Relaxed structures from a DFT study of these cases:
- an O vacancy with added F near the interface of amorphous SiO2 on amorphous InGaZnO4 (model 2)
- an O vacancy near the interface of amorphous SiO2 on amorphous InGaZnO4 (model 2)

They can include metastable forms and reference structures, such as a clean host or a free molecule. Learned potentials proposed many of the starting structures, and made any amorphous part.

A periodic cell (FGa20In20O149Si35Zn20, charge +1), relaxed in r2SCAN:
245
Lattice="11 0 0 0 11 0 0 0 26.7144" pbc="T T T"
In 10.992 9.037 0.049
In 8.404 5.791 0.078
Zn 9.025 1.163 0.226
O 6.988 1.457 0.16
O 3.528 9.05 0.157
O 7.249 3.958 0.531
Zn 10.731 3.518 0.6
O 6.713 6.908 0.742
Zn 5.883 0.166 0.942
O 6.789 9.482 0.898
O 9.741 10.548 0.985
Ga 2.543 10.52 1.096
Zn 2.659 7.563 1.23
O 9.731 7.808 1.28
Zn 2.362 2.553 1.701
O 3.95 6.238 1.685
O 4.226 0.062 1.783
O 9.552 2.417 1.799
O 1.437 9.179 1.808
O 1.025 4.084 2.004
O 9.077 5.333 2.09
O 1.621 0.854 2.151
In 8.488 9.227 2.243
Zn 10.709 6.559 2.332
Zn 10.568 0.723 2.43
In 7.89 3.445 2.566
In 5.714 6.662 2.579
O 3.501 3.312 2.994
O 1.479 6.839 2.951
In 2.825 5.242 3.169
O 6.604 2.016 3.368
O 7.458 7.648 3.45
Ga 4.557 10.27 3.445
O 8.937 10.808 3.53
O 6.747 5.073 3.639
Ga 1.625 8.601 3.625
O 3.531 8.761 3.704
In 0.045 3.6 3.762
Ga 8.485 5.997 3.818
O 6.354 10.193 3.758
Zn 4.816 2.396 4.015
Zn 1.919 0.837 4.229
O 0.162 1.64 4.261
Ga 7.368 0.663 4.392
O 9.14 4.077 4.394
O 4.427 6.256 4.414
O 10.051 6.759 4.417
O 3.852 0.628 4.482
O 0.915 10.02 4.614
Zn 10.087 0.092 5.133
O 1.523 4.648 5.074
Zn 6.873 8.687 5.098
Ga 5.727 5.146 5.316
Ga 3.714 7.716 5.442
O 1.79 7.793 5.547
O 8.612 1.322 5.639
O 4.572 3.646 5.605
O 5.019 9.015 5.966
Ga 2.763 3.636 6.113
In 0.26 6.346 6.067
O 6.64 6.73 6.13
O 8.281 9.567 6.113
O 6.153 0.972 6.248
O 2.374 1.816 6.288
In 8.994 3.229 6.367
O 7.035 4.229 6.414
In 4.285 0.075 6.496
Ga 1.082 9.486 6.456
O 10.972 10.973 6.926
O 3.961 6.685 7.036
O 9.545 5.319 7.103
Zn 6.127 2.691 7.244
Zn 7.831 0.371 7.271
Ga 7.729 5.794 7.319
O 2.674 9.899 7.273
Ga 0.871 1.498 7.36
O 10.842 3.009 7.373
O 10.857 8.325 7.443
Zn 5.56 7.757 7.472
Ga 9.036 8.834 7.576
O 2.792 4.123 7.885
O 8.038 2.262 8.132
O 1.048 6.1 8.173
Ga 2.958 5.953 8.359
O 8.191 7.393 8.365
Zn 10.884 4.559 8.507
O 4.41 0.621 8.584
Zn 3.356 2.498 8.801
O 8.349 10.114 8.794
O 1.651 1.498 9.043
O 5.395 3.084 8.997
O 7.251 5.194 9.087
O 5.403 8.706 9.061
Ga 0.646 7.817 9.21
In 3.541 9.699 9.162
O 2.557 7.727 9.56
Ga 8.612 2.68 9.801
O 4.149 5.721 9.828
Ga 8.727 6.188 9.816
Ga 5.678 4.664 9.903
O 0.483 9.581 10.03
Zn 9.794 10.548 10.032
O 9.965 1.491 10.199
O 9.568 4.356 10.179
O 10.317 7.086 10.245
In 7.024 8.938 10.29
In 5.329 1.345 10.366
Ga 0.715 1.857 10.513
O 3.638 2.531 10.813
F 1.131 3.714 11.01
O 7.359 2.145 11.094
Ga 3.679 7.073 11.133
O 3.459 10.534 11.057
O 7.864 7.095 11.188
O 6.074 10.621 11.289
O 8.7 9.722 11.54
In 1.556 10.041 11.748
Ga 3.045 3.889 11.75
O 5.86 4.705 11.761
O 5.286 7.856 11.866
Zn 10.299 4.675 12.027
O 0.955 1.073 12.112
O 3.01 5.655 12.266
In 9.637 7.947 12.268
O 2.691 8.219 12.309
In 7.576 0.363 12.481
Zn 6.952 3.376 12.661
In 6.657 6.409 12.769
In 4.387 9.639 12.758
O 10.761 6.294 12.853
Zn 1.444 7.018 13.205
O 0.3 9.042 13.317
O 8.198 4.704 13.433
O 6.165 1.862 13.493
O 2.732 3.369 13.47
O 10.403 3.438 13.644
O 8.989 0.738 13.824
O 8.143 7.559 13.838
O 2.447 10.473 13.8
In 1.031 2.077 13.895
O 5.647 10.489 14.15
In 3.462 5.087 14.347
O 5.298 6.207 14.43
Si 1.14 9.847 14.495
Si 9.211 4.076 14.589
Si 5.619 0.996 14.763
O 0.174 0.076 14.979
O 2.15 6.504 15.109
Si 9.528 10.999 15.124
O 4.158 1.496 15.263
O 8.961 9.508 15.303
O 8.274 3.043 15.411
Si 8.169 8.113 15.361
O 4.029 8.225 15.605
O 1.664 2.493 15.741
Si 5.311 7.236 15.727
O 9.86 5.013 15.756
O 6.607 8.156 15.819
O 1.438 8.921 15.773
O 6.612 1.149 16.047
Si 2.525 7.774 16.077
Si 3.185 2.4 16.168
O 3.907 3.969 16.183
O 9.204 0.811 16.472
Si 7.991 1.871 16.493
O 8.893 7.246 16.494
O 5.098 6.219 16.968
Si 9.406 5.843 17.087
Si 4.662 4.744 17.462
O 3.175 1.94 17.697
O 2.573 7.526 17.652
O 5.924 3.887 17.894
O 8.229 5.083 17.894
O 7.995 2.441 17.998
O 10.563 6.168 18.166
O 0.75 0.783 18.42
Si 7.416 3.844 18.534
O 3.624 4.843 18.664
Si 2.018 1.77 18.812
Si 2.581 7.925 19.226
O 1.401 3.192 19.266
O 9.863 9.777 19.261
O 2.997 9.461 19.481
Si 10.853 0.051 19.575
Si 10.854 6.551 19.727
O 1.126 7.539 19.783
O 2.886 1.086 19.997
O 3.646 7.043 20.042
O 7.398 3.878 20.14
Si 3.795 5.45 20.17
O 9.923 1.139 20.359
O 9.68 7.427 20.438
O 0.128 5.152 20.515
Si 9.282 8.992 20.609
O 0.956 10.504 20.64
Si 2.554 10.607 20.552
Si 1.258 3.992 20.67
O 5.267 5.227 20.714
O 2.656 4.732 21.05
O 7.69 9.054 20.966
Si 6.503 4.449 21.374
Si 9.387 0.594 21.801
O 0.978 2.863 21.79
O 9.814 9.981 21.84
O 7.764 0.545 21.896
O 3.18 10.484 22.005
O 5.879 3.246 22.247
Si 7.232 10.019 22.222
O 7.339 5.485 22.253
O 5.641 9.883 22.318
O 10.032 1.518 22.953
Si 4.399 10.618 23.033
Si 0.456 2.266 23.188
O 4.876 1.113 23.393
O 9.616 4.989 23.401
O 8.817 7.411 23.365
Si 8.259 5.887 23.518
Si 5.313 2.641 23.615
O 7.832 9.737 23.712
O 1.384 1.22 24.03
O 3.96 3.38 24.182
O 0.472 3.484 24.236
O 0.935 6.015 24.279
Si 8.867 8.675 24.378
O 3.895 9.932 24.396
Si 10.775 4.9 24.497
O 6.466 2.831 24.752
O 3.206 7.362 24.807
O 10.304 9.187 24.832
O 7.551 5.643 24.921
Si 2.049 6.383 25.393
O 5.578 8.314 25.449
Si 3.999 8.664 25.378
Si 1.211 1.271 25.655
Si 3.467 3.536 25.713
O 8.162 8.186 25.789
O 2.75 4.968 25.917
O 10.233 4.918 26.049
O 10.793 1.835 26.203
O 2.387 2.368 26.254
O 1.536 10.81 26.261
Si 6.372 2.917 26.371
Si 6.736 8.249 26.54
O 1.294 7.153 26.6
O 4.765 3.19 26.671

A periodic cell (FGa20In20O149Si35Zn20, net moment 1 μB), relaxed in r2SCAN:
245
Lattice="11 0 0 0 11 0 0 0 26.7144" pbc="T T T"
In 10.987 9.03 0.049
O 6.982 1.458 0.14
In 8.41 5.807 0.097
O 3.517 9.045 0.149
Zn 9.019 1.152 0.223
O 7.243 3.964 0.525
Zn 10.717 3.511 0.609
O 6.707 6.921 0.737
O 6.788 9.497 0.894
Zn 5.894 0.191 0.985
O 9.738 10.536 0.978
Ga 2.536 10.518 1.096
Zn 2.651 7.558 1.234
O 9.716 7.786 1.258
Zn 2.344 2.549 1.717
O 3.948 6.235 1.676
O 4.219 0.054 1.781
O 9.526 2.401 1.774
O 1.426 9.175 1.8
O 1.009 4.07 2.006
O 1.612 0.847 2.144
O 9.07 5.322 2.092
In 8.482 9.217 2.247
Zn 10.694 6.557 2.349
Zn 10.552 0.724 2.434
In 7.88 3.436 2.567
In 5.707 6.662 2.582
O 1.476 6.836 2.933
O 3.525 3.322 2.956
In 2.827 5.24 3.173
O 6.591 1.992 3.339
O 7.456 7.641 3.446
Ga 4.549 10.261 3.447
O 8.928 10.805 3.523
O 6.735 5.065 3.637
Ga 1.618 8.596 3.625
O 3.524 8.753 3.69
O 6.349 10.183 3.748
In 0.049 3.611 3.792
Ga 8.474 5.983 3.827
Zn 4.809 2.391 4.008
Zn 1.906 0.832 4.241
O 0.146 1.636 4.241
Ga 7.351 0.657 4.4
O 9.123 4.07 4.388
O 4.422 6.255 4.413
O 10.048 6.751 4.404
O 3.845 0.625 4.474
O 0.902 10.018 4.607
Zn 10.074 0.086 5.132
O 1.535 4.652 5.064
Zn 6.87 8.678 5.1
Ga 5.718 5.141 5.321
Ga 3.707 7.712 5.444
O 1.786 7.792 5.533
O 8.607 1.323 5.632
O 4.564 3.638 5.59
O 5.014 9.011 5.955
Ga 2.76 3.628 6.111
In 0.253 6.349 6.074
O 6.637 6.728 6.129
O 8.283 9.562 6.103
O 6.153 0.966 6.232
O 2.355 1.809 6.264
In 8.984 3.231 6.37
O 7.019 4.225 6.424
In 4.282 0.072 6.492
Ga 1.073 9.485 6.454
O 10.963 10.972 6.923
O 3.958 6.681 7.037
O 9.533 5.32 7.103
Zn 7.832 0.371 7.272
Zn 6.124 2.678 7.261
Ga 7.717 5.792 7.33
O 2.67 9.891 7.261
Ga 0.863 1.499 7.358
O 10.845 3.018 7.353
O 10.854 8.32 7.437
Zn 5.553 7.759 7.476
Ga 9.033 8.829 7.572
O 2.796 4.115 7.88
O 8.038 2.26 8.13
O 1.05 6.099 8.178
Ga 2.958 5.944 8.362
O 8.183 7.395 8.373
Zn 10.879 4.559 8.507
O 4.399 0.622 8.574
Zn 3.359 2.497 8.805
O 8.356 10.117 8.786
O 1.645 1.503 9.038
O 5.395 3.068 9.016
O 7.248 5.192 9.101
O 5.402 8.72 9.059
Ga 0.654 7.817 9.213
In 3.527 9.7 9.159
O 2.566 7.723 9.563
Ga 8.609 2.689 9.801
O 4.143 5.708 9.836
Ga 8.732 6.189 9.824
Ga 5.676 4.654 9.914
O 0.516 9.59 10.017
Zn 9.821 10.544 10.007
O 9.961 1.491 10.197
O 9.571 4.362 10.181
O 10.321 7.099 10.252
In 7.034 8.938 10.285
In 5.292 1.315 10.39
Ga 0.71 1.87 10.51
O 3.613 2.533 10.819
F 1.121 3.728 11.023
O 7.364 2.155 11.101
Ga 3.682 7.082 11.129
O 3.48 10.562 11.055
O 7.873 7.097 11.199
O 6.094 10.609 11.321
O 8.732 9.732 11.53
Ga 3.045 3.911 11.744
O 5.84 4.703 11.779
In 1.571 10.061 11.753
O 5.291 7.847 11.868
Zn 10.321 4.684 12.021
O 0.942 1.083 12.112
O 2.997 5.678 12.269
In 9.645 7.953 12.27
O 2.702 8.245 12.31
In 7.64 0.395 12.438
Zn 6.932 3.373 12.669
In 4.418 9.65 12.746
In 6.661 6.409 12.775
O 10.765 6.3 12.868
Zn 1.447 7.044 13.197
O 0.312 9.047 13.338
O 6.19 1.832 13.501
O 2.735 3.388 13.471
O 8.172 4.706 13.462
O 10.394 3.444 13.649
O 2.446 10.504 13.808
O 8.992 0.745 13.852
In 1.037 2.092 13.889
O 8.148 7.568 13.852
O 5.611 10.466 14.208
In 3.467 5.112 14.337
O 5.304 6.225 14.45
Si 1.149 9.865 14.505
Si 9.202 4.077 14.594
Si 5.625 0.982 14.772
O 0.178 0.084 15.004
Si 9.535 0.003 15.145
O 2.152 6.524 15.117
O 4.173 1.524 15.266
O 8.97 9.512 15.329
O 8.279 3.044 15.433
Si 8.176 8.119 15.372
O 4.039 8.235 15.644
O 1.668 2.506 15.742
Si 5.32 7.248 15.746
O 9.859 5.012 15.765
O 6.62 8.162 15.848
O 1.456 8.947 15.792
O 6.612 1.145 16.066
Si 2.53 7.786 16.086
Si 3.191 2.42 16.161
O 3.906 3.991 16.19
O 9.206 0.81 16.498
Si 7.991 1.868 16.506
O 8.903 7.251 16.508
O 5.114 6.23 16.993
Si 9.408 5.843 17.089
Si 4.663 4.755 17.467
O 3.179 1.955 17.693
O 2.562 7.522 17.663
O 5.92 3.893 17.908
O 8.23 5.087 17.904
O 7.991 2.442 18.013
O 10.567 6.162 18.172
O 0.753 0.79 18.413
Si 7.414 3.848 18.538
O 3.625 4.851 18.671
Si 2.02 1.78 18.801
Si 2.575 7.927 19.231
O 1.398 3.199 19.263
O 9.868 9.779 19.253
O 2.994 9.464 19.483
Si 10.853 0.058 19.564
Si 10.853 6.552 19.729
O 1.12 7.546 19.796
O 2.886 1.094 19.988
O 7.398 3.888 20.147
O 3.637 7.048 20.055
Si 3.794 5.455 20.175
O 9.919 1.143 20.346
O 9.675 7.429 20.434
O 0.13 5.155 20.523
Si 2.553 10.617 20.546
Si 9.281 8.996 20.6
O 0.955 10.516 20.635
Si 1.258 3.993 20.67
O 5.265 5.238 20.723
O 7.688 9.061 20.953
O 2.657 4.731 21.054
Si 6.499 4.452 21.379
Si 9.383 0.599 21.788
O 0.977 2.857 21.783
O 9.812 9.987 21.829
O 7.76 0.551 21.877
O 3.181 10.499 21.999
O 5.869 3.242 22.239
Si 7.229 10.025 22.211
O 7.33 5.482 22.268
O 5.638 9.886 22.307
O 10.025 1.522 22.941
Si 4.399 10.619 23.03
Si 0.452 2.265 23.184
O 4.884 1.11 23.397
O 9.615 5.002 23.4
O 8.802 7.421 23.357
Si 8.256 5.895 23.527
Si 5.311 2.643 23.614
O 7.834 9.751 23.698
O 1.376 1.216 24.022
O 3.954 3.377 24.174
O 0.465 3.486 24.223
O 0.936 6.012 24.271
Si 8.862 8.684 24.374
O 3.887 9.925 24.383
Si 10.773 4.902 24.498
O 6.468 2.845 24.742
O 3.209 7.357 24.795
O 10.304 9.183 24.823
O 7.56 5.655 24.933
Si 2.051 6.382 25.386
O 5.575 8.324 25.443
Si 3.994 8.662 25.375
Si 1.207 1.268 25.651
Si 3.462 3.531 25.708
O 8.151 8.209 25.78
O 2.75 4.967 25.906
O 10.233 4.914 26.047
O 10.786 1.832 26.188
O 2.382 2.366 26.239
O 1.536 10.808 26.251
Si 6.373 2.923 26.365
Si 6.73 8.265 26.541
O 1.294 7.155 26.586
O 4.763 3.187 26.657

A periodic cell (FGa20In20O149Si35Zn20, charge +1), relaxed in r2SCAN:
245
Lattice="11 0 0 0 11 0 0 0 26.7144" pbc="T T T"
In 10.997 9.053 0.037
In 8.414 5.816 0.072
Zn 9.036 1.184 0.241
O 7.006 1.476 0.171
O 3.53 9.063 0.158
O 7.256 3.975 0.524
Zn 10.753 3.536 0.575
O 6.713 6.924 0.728
Zn 5.897 0.186 0.95
O 6.798 9.5 0.892
O 9.749 10.564 0.991
Ga 2.549 10.523 1.104
Zn 2.662 7.574 1.23
O 9.73 7.822 1.249
Zn 2.389 2.533 1.703
O 3.959 6.249 1.658
O 4.234 0.084 1.779
O 9.587 2.447 1.821
O 1.439 9.183 1.813
O 1.06 4.079 1.969
O 9.096 5.347 2.073
O 1.629 0.849 2.167
In 8.496 9.241 2.239
Zn 10.724 6.593 2.305
Zn 10.579 0.711 2.446
In 7.893 3.466 2.559
In 5.719 6.677 2.565
O 3.551 3.319 2.95
O 1.491 6.841 2.955
In 2.837 5.231 3.128
O 6.621 2.026 3.356
O 7.471 7.67 3.424
Ga 4.574 10.294 3.442
O 8.943 10.815 3.544
O 6.762 5.091 3.62
Ga 1.646 8.617 3.631
In 0.015 3.57 3.679
O 3.558 8.777 3.678
Ga 8.495 6.013 3.8
O 6.37 10.218 3.761
Zn 4.835 2.405 4.006
Zn 1.915 0.836 4.262
O 0.159 1.641 4.268
Ga 7.377 0.691 4.408
O 9.153 4.099 4.383
O 4.449 6.265 4.38
O 10.059 6.821 4.351
O 3.856 0.642 4.487
O 0.91 10.026 4.628
O 1.545 4.607 5.006
Zn 6.926 8.716 5.083
Zn 10.082 0.097 5.152
Ga 5.742 5.168 5.309
Ga 3.753 7.727 5.414
O 1.832 7.824 5.513
O 4.584 3.655 5.583
O 8.626 1.359 5.651
In 0.336 6.312 5.898
O 5.043 9.032 5.952
Ga 2.775 3.613 6.08
O 6.717 6.775 6.064
O 6.163 0.986 6.24
O 8.303 9.596 6.156
O 2.34 1.812 6.29
In 9.016 3.261 6.389
O 7.046 4.258 6.405
In 4.306 0.067 6.491
Ga 1.077 9.495 6.476
O 10.972 0.001 6.935
O 9.577 5.346 6.972
O 4.091 6.648 6.972
Zn 6.144 2.716 7.236
Zn 7.839 0.381 7.29
Ga 7.789 5.855 7.274
O 2.686 9.889 7.263
Ga 0.841 1.536 7.388
Zn 5.643 7.773 7.433
O 10.828 3.063 7.504
O 10.873 8.396 7.538
Ga 9.038 8.848 7.633
O 1.249 6.168 7.841
O 2.837 4.067 7.866
O 8.021 2.244 8.155
Ga 3.055 5.904 8.251
Zn 10.959 4.747 8.425
O 8.236 7.387 8.405
O 4.407 0.592 8.584
Zn 3.331 2.436 8.796
O 8.284 10.097 8.852
O 5.391 3.062 8.994
O 7.182 5.241 8.994
O 5.388 8.665 9.04
O 1.63 1.405 9.065
In 3.546 9.656 9.139
Ga 0.61 7.603 9.161
O 2.49 7.733 9.598
O 10.529 6.197 9.737
O 4.148 5.73 9.787
Ga 8.547 2.546 9.87
Ga 5.669 4.657 9.866
Ga 8.687 5.982 9.855
O 9.941 1.37 10.18
Zn 9.654 10.47 10.18
In 5.324 1.333 10.348
In 6.955 8.873 10.332
Ga 0.673 1.79 10.523
O 0.009 9.016 10.475
O 9.128 4.175 10.554
O 3.614 2.501 10.805
F 1.06 3.632 11.014
O 3.287 10.459 11.017
O 7.276 1.97 11.139
Ga 3.662 7.037 11.119
O 8.023 7.08 11.189
O 5.904 10.56 11.316
Ga 2.949 3.829 11.737
O 5.941 4.705 11.706
O 8.507 9.717 11.662
O 5.322 7.815 11.819
In 1.461 9.902 11.762
O 0.882 0.973 12.12
Zn 10.151 4.654 12.113
O 3.008 5.6 12.236
In 9.631 8.053 12.34
O 2.724 8.164 12.362
In 7.379 0.284 12.619
Zn 6.995 3.345 12.607
O 10.768 6.354 12.638
In 6.707 6.377 12.749
In 4.34 9.637 12.719
Zn 1.423 6.984 13.227
O 0.309 8.983 13.425
O 2.675 3.341 13.47
O 8.169 4.662 13.522
O 6.122 1.941 13.577
O 10.382 3.41 13.712
O 2.432 10.456 13.811
O 8.911 0.672 13.864
In 0.995 2.025 13.893
O 8.163 7.505 13.867
O 5.64 10.532 14.11
In 3.458 5.063 14.318
O 5.288 6.198 14.389
Si 1.149 9.846 14.555
Si 9.186 4.024 14.663
Si 5.576 1.022 14.801
O 0.146 0.064 15
O 2.138 6.49 15.105
Si 9.496 10.954 15.153
O 4.1 1.459 15.292
O 8.992 9.437 15.325
Si 8.158 8.068 15.389
O 8.28 2.988 15.501
O 4.023 8.2 15.6
O 1.623 2.476 15.742
Si 5.304 7.211 15.697
O 9.85 4.998 15.791
O 6.584 8.157 15.786
O 1.461 8.932 15.839
O 6.562 1.117 16.094
Si 2.526 7.752 16.089
Si 3.14 2.398 16.176
O 3.889 3.956 16.171
O 9.153 0.724 16.521
Si 7.957 1.803 16.553
O 8.816 7.193 16.552
O 5.118 6.185 16.935
Si 9.387 5.806 17.129
Si 4.662 4.723 17.45
O 3.147 1.959 17.71
O 2.59 7.482 17.66
O 5.918 3.859 17.891
O 8.245 5.006 17.939
O 7.952 2.361 18.062
O 10.551 6.163 18.188
O 0.729 0.785 18.418
Si 7.396 3.786 18.564
O 3.63 4.845 18.655
Si 1.99 1.775 18.82
Si 2.581 7.916 19.226
O 1.373 3.197 19.272
O 9.84 9.777 19.263
O 2.998 9.455 19.469
Si 10.838 0.045 19.574
Si 10.851 6.556 19.744
O 1.119 7.549 19.777
O 2.862 1.084 19.998
O 3.635 7.037 20.056
O 7.376 3.837 20.167
Si 3.797 5.444 20.165
O 9.923 1.139 20.366
O 0.134 5.164 20.539
O 9.676 7.431 20.453
Si 2.543 10.598 20.542
Si 9.27 8.994 20.617
O 0.946 10.481 20.625
Si 1.254 3.993 20.679
O 5.271 5.23 20.707
O 2.665 4.715 21.045
O 7.678 9.058 20.971
Si 6.492 4.445 21.386
Si 9.38 0.598 21.805
O 0.976 2.861 21.796
O 9.806 9.985 21.845
O 7.757 0.552 21.893
O 3.169 10.479 21.996
Si 7.221 10.028 22.223
O 5.853 3.252 22.259
O 7.338 5.482 22.253
O 5.63 9.892 22.318
O 10.026 1.521 22.959
Si 4.383 10.62 23.03
Si 0.45 2.267 23.194
O 4.855 1.115 23.399
O 9.626 5.009 23.388
O 8.81 7.423 23.356
Si 8.262 5.896 23.512
Si 5.297 2.64 23.625
O 7.824 9.749 23.711
O 1.379 1.221 24.034
O 3.949 3.386 24.192
O 0.468 3.489 24.236
O 0.95 6.02 24.273
Si 8.864 8.687 24.369
O 3.873 9.931 24.389
Si 10.782 4.913 24.486
O 6.458 2.826 24.755
O 3.218 7.359 24.819
O 10.302 9.2 24.82
O 7.561 5.646 24.916
Si 2.054 6.385 25.399
O 5.581 8.342 25.444
Si 3.998 8.672 25.379
Si 1.212 1.273 25.659
Si 3.466 3.54 25.724
O 8.162 8.198 25.779
O 2.742 4.968 25.929
O 10.239 4.935 26.037
O 10.794 1.843 26.203
O 2.393 2.362 26.257
O 1.531 10.813 26.27
Si 6.377 2.93 26.373
Si 6.739 8.269 26.534
O 1.294 7.163 26.599
O 4.769 3.197 26.676

A periodic cell (FGa20In20O149Si35Zn20, charge +1), relaxed in r2SCAN:
245
Lattice="11 0 0 0 11 0 0 0 26.7144" pbc="T T T"
In 10.984 9.031 0.047
In 8.403 5.795 0.084
Zn 9.024 1.158 0.224
O 6.987 1.458 0.157
O 3.517 9.043 0.152
O 7.245 3.959 0.537
Zn 10.727 3.514 0.599
O 6.706 6.908 0.743
Zn 5.881 0.17 0.943
O 6.782 9.482 0.897
O 9.735 10.541 0.987
Ga 2.538 10.512 1.092
Zn 2.652 7.554 1.226
O 9.721 7.799 1.276
Zn 2.359 2.545 1.696
O 3.944 6.232 1.687
O 4.222 0.051 1.778
O 9.55 2.41 1.799
O 1.431 9.171 1.806
O 1.023 4.075 2.002
O 1.619 0.847 2.147
O 9.076 5.325 2.094
In 8.477 9.22 2.244
Zn 10.701 6.557 2.336
Zn 10.563 0.714 2.43
In 7.885 3.433 2.568
In 5.709 6.652 2.58
O 1.472 6.83 2.948
O 3.502 3.306 2.987
In 2.818 5.232 3.17
O 6.599 2.002 3.365
Ga 4.553 10.255 3.439
O 7.453 7.636 3.453
O 8.929 10.794 3.536
O 6.742 5.062 3.64
Ga 1.62 8.591 3.624
O 3.525 8.748 3.706
In 0.04 3.59 3.759
Ga 8.48 5.985 3.821
O 6.349 10.176 3.754
Zn 4.81 2.382 4.007
Zn 1.914 0.826 4.228
O 0.156 1.63 4.253
Ga 7.355 0.649 4.402
O 9.136 4.064 4.395
O 4.422 6.243 4.419
O 10.045 6.75 4.421
O 3.847 0.615 4.475
O 0.909 10.008 4.615
Zn 10.087 0.087 5.131
O 1.521 4.634 5.073
Zn 6.867 8.676 5.1
Ga 5.723 5.134 5.316
Ga 3.704 7.702 5.447
O 1.781 7.778 5.546
O 8.611 1.309 5.64
O 4.572 3.629 5.607
O 5.013 8.999 5.969
Ga 2.759 3.62 6.116
In 0.255 6.33 6.071
O 6.637 6.718 6.135
O 8.266 9.549 6.13
O 6.154 0.944 6.221
O 2.371 1.799 6.28
In 8.996 3.213 6.371
O 7.035 4.218 6.413
In 4.275 0.06 6.488
Ga 1.071 9.47 6.458
O 10.969 10.96 6.926
O 3.949 6.672 7.043
O 9.544 5.3 7.099
Zn 6.115 2.665 7.203
Zn 7.831 0.352 7.273
Ga 7.734 5.782 7.314
O 2.668 9.875 7.269
Ga 0.878 1.478 7.368
O 10.844 2.988 7.376
Zn 5.553 7.74 7.472
O 10.848 8.313 7.452
Ga 9.029 8.816 7.59
O 2.778 4.118 7.885
O 8.025 2.241 8.126
O 1.035 6.092 8.178
Ga 2.942 5.945 8.369
O 8.192 7.367 8.383
Zn 10.894 4.535 8.512
O 4.424 0.577 8.568
Zn 3.336 2.516 8.844
O 8.342 10.092 8.808
O 5.369 3.055 8.949
O 1.668 1.474 9.045
O 7.24 5.175 9.087
O 5.396 8.656 9.08
Ga 0.636 7.802 9.222
In 3.541 9.671 9.154
O 2.553 7.7 9.568
Ga 8.621 2.653 9.792
Ga 5.667 4.638 9.822
O 4.152 5.702 9.831
Ga 8.73 6.154 9.827
O 0.479 9.56 10.042
Zn 9.793 10.534 10.043
O 9.552 4.35 10.144
O 9.978 1.471 10.18
In 5.323 1.297 10.344
O 10.31 7.068 10.263
In 7.021 8.889 10.302
Ga 0.725 1.896 10.504
O 3.667 2.506 10.841
F 1.03 3.7 10.973
O 3.473 10.525 11.041
O 7.352 2.132 11.079
Ga 3.676 7.071 11.147
O 7.843 7.019 11.211
O 6.079 10.586 11.286
O 8.693 9.679 11.547
In 1.564 10.059 11.743
O 5.665 4.568 11.761
Ga 3.685 3.961 11.857
Zn 10.466 4.693 11.93
O 5.302 7.832 11.88
O 0.957 1.081 12.096
O 3.081 5.673 12.304
In 9.632 7.923 12.285
O 2.702 8.239 12.303
In 7.56 0.328 12.492
Zn 6.981 3.335 12.649
In 6.64 6.378 12.805
In 4.396 9.64 12.756
O 10.785 6.296 12.859
Zn 1.439 7.085 13.223
O 0.329 9.041 13.339
O 8.131 4.71 13.412
O 6.136 1.855 13.474
O 2.992 3.37 13.47
O 10.421 3.497 13.594
O 8.988 0.765 13.792
In 1.146 2.199 13.778
O 2.474 10.493 13.783
O 8.143 7.548 13.854
O 5.666 10.488 14.15
In 3.403 5.148 14.413
Si 9.215 4.113 14.538
O 5.298 6.216 14.461
Si 1.162 9.893 14.496
Si 5.621 0.999 14.763
O 0.188 0.117 14.948
Si 9.549 0.032 15.09
O 2.108 6.571 15.143
O 4.165 1.479 15.292
O 8.963 9.542 15.259
O 8.308 3.058 15.369
Si 8.181 8.143 15.363
O 1.69 2.6 15.65
O 4.043 8.239 15.625
O 9.833 5.068 15.71
Si 5.326 7.252 15.752
O 6.622 8.173 15.836
O 1.476 9.005 15.802
O 6.632 1.18 16.028
Si 3.191 2.433 16.14
Si 2.531 7.833 16.106
O 3.926 3.99 16.202
O 9.219 0.831 16.446
Si 8.017 1.901 16.464
O 8.924 7.303 16.508
O 5.11 6.239 16.997
Si 9.407 5.875 17.066
Si 4.671 4.761 17.483
O 3.11 1.951 17.659
O 2.582 7.557 17.674
O 5.927 3.897 17.914
O 8.219 5.119 17.867
O 8.024 2.481 17.967
O 10.567 6.161 18.156
O 0.717 0.793 18.414
Si 7.431 3.87 18.522
O 3.619 4.854 18.672
Si 1.983 1.781 18.797
O 1.374 3.203 19.261
Si 2.576 7.935 19.253
O 9.85 9.778 19.259
O 2.997 9.467 19.515
Si 10.831 0.057 19.574
Si 10.845 6.553 19.718
O 1.112 7.548 19.786
O 2.87 1.101 19.972
O 7.417 3.902 20.131
O 3.629 7.041 20.072
Si 3.786 5.448 20.184
O 9.897 1.139 20.36
O 9.663 7.424 20.422
O 0.12 5.16 20.517
Si 9.267 8.989 20.604
O 0.943 10.524 20.639
Si 2.541 10.633 20.556
Si 1.242 3.993 20.67
O 5.261 5.217 20.719
O 7.675 9.05 20.962
O 2.646 4.721 21.056
Si 6.509 4.449 21.369
Si 9.37 0.588 21.803
O 0.957 2.858 21.785
O 9.8 9.976 21.837
O 7.748 0.539 21.898
O 3.167 10.539 22.013
O 5.896 3.235 22.24
Si 7.213 10.013 22.218
O 7.33 5.488 22.258
O 5.621 9.88 22.307
O 10.019 1.51 22.956
Si 4.393 10.627 23.036
Si 0.442 2.26 23.186
O 4.897 1.11 23.413
O 9.607 4.984 23.402
O 8.816 7.408 23.366
Si 8.253 5.886 23.521
Si 5.327 2.643 23.613
O 7.812 9.727 23.708
O 1.374 1.215 24.025
O 3.969 3.381 24.174
O 0.462 3.478 24.234
O 0.928 6.008 24.275
Si 8.856 8.675 24.376
O 3.886 9.928 24.39
Si 10.768 4.895 24.496
O 6.477 2.844 24.752
O 3.198 7.358 24.799
O 10.291 9.193 24.831
O 7.549 5.645 24.926
Si 2.044 6.377 25.387
O 5.569 8.31 25.448
Si 3.99 8.66 25.373
Si 1.208 1.267 25.65
Si 3.468 3.532 25.703
O 8.153 8.187 25.789
O 2.748 4.963 25.908
O 10.229 4.914 26.049
O 10.791 1.831 26.203
O 2.388 2.363 26.244
O 1.531 10.806 26.257
Si 6.373 2.92 26.371
Si 6.727 8.248 26.54
O 1.288 7.147 26.595
O 4.764 3.187 26.665
